Relaxed crystal structures

NiSeS (Pc), relaxed in r2SCAN+rVV10:
{"group": "Pc", "cell": {"a": 3.958, "b": 5.406, "c": 5.518, "beta": 116.2}, "sites": [["Ni", "2a", 0, 0.7592, 0], ["Se", "2a", 0.1943, 0.3688, 0.1829], ["S", "2a", 0.8492, 0.1264, 0.8198]]}

TlAuS (Imma), relaxed in r2SCAN+rVV10:
{"group": "Imma", "cell": {"a": 5.868, "b": 7.77, "c": 7.271}, "sites": [["Au", "4a", 0, 0, 0], ["S", "4e", 0, 0.25, 0.1596], ["Tl", "4e", 0, 0.25, 0.56]]}

PtSeS (Pc), relaxed in r2SCAN+rVV10:
{"group": "Pc", "cell": {"a": 4.096, "b": 5.547, "c": 5.693, "beta": 103.77}, "sites": [["Pt", "2a", 0, 0.7576, 0], ["Se", "2a", 0.1886, 0.3558, 0.1436], ["S", "2a", 0.8354, 0.1383, 0.8488]]}
